Relaxed crystal structures

Hf5Al3C (P63/mcm), relaxed in r2SCAN+rVV10:
{"group": "P6_3/mcm", "cell": {"a": 8.103, "c": 5.657}, "sites": [["Hf", "4d", "1/3", "2/3", 0], ["Hf", "6g", 0.2243, 0, 0.25], ["Al", "6g", 0.5966, 0, 0.25], ["C", "2b", 0, 0, 0]]}

Hf3TlC2 (P63/mmc), relaxed in r2SCAN+rVV10:
{"group": "P6_3/mmc", "cell": {"a": 3.316, "c": 19.947}, "sites": [["Hf", "2a", 0, 0, 0], ["Hf", "4f", "1/3", "2/3", 0.1262], ["Tl", "2b", 0, 0, 0.25], ["C", "4f", "1/3", "2/3", 0.5694]]}

Hf2NbC3 (P-3m1), relaxed in r2SCAN+rVV10:
{"group": "P-3m1", "cell": {"a": 3.233, "c": 7.929}, "sites": [["Hf", "2d", "1/3", "2/3", 0.3312], ["Nb", "1a", 0, 0, 0], ["C", "1b", 0, 0, 0.5], ["C", "2d", "1/3", "2/3", 0.8393]]}

Hf3B3C (Cmcm), relaxed in r2SCAN+rVV10:
{"group": "Cmcm", "cell": {"a": 3.407, "b": 29.655, "c": 3.186}, "sites": [["Hf", "4c", 0, 0.046, 0.25], ["Hf", "4c", 0, 0.713, 0.25], ["Hf", "4c", 0, 0.8631, 0.25], ["B", "4c", 0, 0.4232, 0.25], ["B", "4c", 0, 0.4846, 0.25], ["B", "4c", 0, 0.6084, 0.25], ["C", "4c", 0, 0.7886, 0.25]]}

Hf4B3C2 (Cmcm), relaxed in r2SCAN+rVV10:
{"group": "Cmcm", "cell": {"a": 3.367, "b": 39.117, "c": 3.204}, "sites": [["Hf", "4c", 0, 0.035, 0.25], ["Hf", "4c", 0, 0.6637, 0.25], ["Hf", "4c", 0, 0.896, 0.25], ["Hf", "4c", 0, 0.7788, 0.25], ["B", "4c", 0, 0.4418, 0.25], ["B", "4c", 0, 0.4883, 0.25], ["B", "4c", 0, 0.5822, 0.25], ["C", "4c", 0, 0.8394, 0.25], ["C", "4c", 0, 0.72, 0.25]]}

Hf3ZnC2 (P63/mmc), relaxed in r2SCAN+rVV10:
{"group": "P6_3/mmc", "cell": {"a": 3.27, "c": 19.354}, "sites": [["Hf", "2a", 0, 0, 0], ["Hf", "4f", "1/3", "2/3", 0.133], ["Zn", "2b", 0, 0, 0.25], ["C", "4f", "1/3", "2/3", 0.5716]]}
